Relaxed structures from a DFT study of WCl5 adsorbed on bare Ir(111)

They can include metastable forms and reference structures, such as a clean host or a free molecule. Learned potentials proposed many of the starting structures, and made any amorphous part.

A slab (Cl5Ir64W), relaxed in rev-vdW-DF2 with the first 32 atoms held:
70
Lattice="10.9141 0 0 -5.4571 9.4519 0 0 0 28.182" pbc="T T F"
Ir 0 1.575 5.033
Ir 2.729 1.575 5.033
Ir 5.457 1.575 5.033
Ir 8.186 1.575 5.033
Ir -1.364 3.938 5.033
Ir 1.364 3.938 5.033
Ir 4.092 3.938 5.033
Ir 6.821 3.938 5.033
Ir -2.729 6.302 5.033
Ir 0 6.302 5.033
Ir 2.729 6.302 5.033
Ir 5.457 6.302 5.033
Ir -4.092 8.664 5.033
Ir -1.364 8.664 5.033
Ir 1.364 8.664 5.033
Ir 4.092 8.664 5.033
Ir 1.364 0.788 7.26
Ir 4.092 0.788 7.26
Ir 6.821 0.788 7.26
Ir 9.55 0.788 7.26
Ir 0 3.15 7.26
Ir 2.729 3.15 7.26
Ir 5.457 3.15 7.26
Ir 8.186 3.15 7.26
Ir -1.364 5.514 7.26
Ir 1.364 5.514 7.26
Ir 4.092 5.514 7.26
Ir 6.821 5.514 7.26
Ir -2.729 7.877 7.26
Ir 0 7.877 7.26
Ir 2.729 7.877 7.26
Ir 5.457 7.877 7.26
Ir 1.366 2.362 9.448
Ir 4.095 2.353 9.438
Ir 6.828 2.363 9.44
Ir -2.715 4.729 9.446
Ir 2.725 4.724 9.44
Ir 5.464 4.724 9.437
Ir -4.08 7.094 9.444
Ir 1.358 7.086 9.448
Ir 4.1 7.086 9.441
Ir 2.739 9.45 9.431
Ir -1.355 2.383 9.469
Ir -0.006 4.742 9.499
Ir -1.352 7.095 9.506
Ir -5.431 9.443 9.47
Ir -2.719 9.432 9.498
Ir 0 9.439 9.451
Ir 0.002 1.576 11.637
Ir 2.735 1.608 11.63
Ir 5.468 1.596 11.615
Ir 8.181 1.56 11.624
Ir 1.398 3.921 11.631
Ir 4.094 3.934 11.63
Ir 6.79 3.932 11.62
Ir 2.76 6.296 11.618
Ir 5.441 6.275 11.614
Ir 1.412 8.687 11.609
Ir 4.074 8.668 11.626
Ir -1.381 3.904 11.695
Ir -2.779 6.271 11.674
Ir -4.132 8.665 11.697
Ir 0.055 6.292 11.784
Ir -1.344 8.702 11.792
W -1.755 6.878 13.84
Cl -1.751 4.348 14.031
Cl -3.949 8.127 14.035
Cl 0.593 6.395 14.153
Cl -1.009 9.158 14.156
Cl -2.225 6.601 16.106

A slab (Cl5Ir64W), relaxed in vdW-DF2 with the first 32 atoms held:
70
Lattice="11.2731 0 0 -5.6365 9.7628 0 0 0 29.1088" pbc="T T F"
Ir 0 1.627 5.198
Ir 2.818 1.627 5.198
Ir 5.637 1.627 5.198
Ir 8.455 1.627 5.198
Ir -1.409 4.068 5.198
Ir 1.409 4.068 5.198
Ir 4.227 4.068 5.198
Ir 7.045 4.068 5.198
Ir -2.818 6.509 5.198
Ir 0 6.509 5.198
Ir 2.818 6.509 5.198
Ir 5.637 6.509 5.198
Ir -4.227 8.949 5.198
Ir -1.409 8.949 5.198
Ir 1.409 8.949 5.198
Ir 4.227 8.949 5.198
Ir 1.409 0.814 7.499
Ir 4.227 0.814 7.499
Ir 7.045 0.814 7.499
Ir 9.864 0.814 7.499
Ir 0 3.254 7.499
Ir 2.818 3.254 7.499
Ir 5.637 3.254 7.499
Ir 8.455 3.254 7.499
Ir -1.409 5.695 7.499
Ir 1.409 5.695 7.499
Ir 4.227 5.695 7.499
Ir 7.045 5.695 7.499
Ir -2.818 8.136 7.499
Ir 0 8.136 7.499
Ir 2.818 8.136 7.499
Ir 5.637 8.136 7.499
Ir 8.464 -0.001 9.73
Ir 4.228 2.427 9.739
Ir 7.053 2.445 9.743
Ir 2.81 4.882 9.741
Ir 5.646 4.881 9.738
Ir 4.236 7.319 9.744
Ir 1.41 2.44 9.751
Ir -1.4 2.469 9.777
Ir -2.802 4.893 9.755
Ir -0.012 4.902 9.814
Ir -4.209 7.327 9.752
Ir -1.401 7.328 9.835
Ir 1.397 7.318 9.753
Ir -2.809 9.737 9.811
Ir -0.005 9.747 9.757
Ir -5.606 9.752 9.778
Ir 0.001 1.627 12.01
Ir 5.651 1.65 11.989
Ir 8.448 1.604 11.998
Ir 2.829 1.665 12.005
Ir 1.451 4.047 12.007
Ir 4.228 4.062 12.007
Ir 7.004 4.065 11.995
Ir 2.854 6.504 11.991
Ir 5.619 6.472 11.989
Ir 1.464 8.976 11.984
Ir 4.201 8.954 12
Ir -1.428 4.02 12.079
Ir -2.873 6.477 12.111
Ir -4.281 8.954 12.08
Ir 0.07 6.498 12.183
Ir -1.379 8.992 12.194
W -1.82 7.097 14.299
Cl -1.798 4.437 14.499
Cl -4.117 8.435 14.501
Cl 0.568 6.585 14.686
Cl -1.077 9.427 14.689
Cl -2.392 6.767 16.579
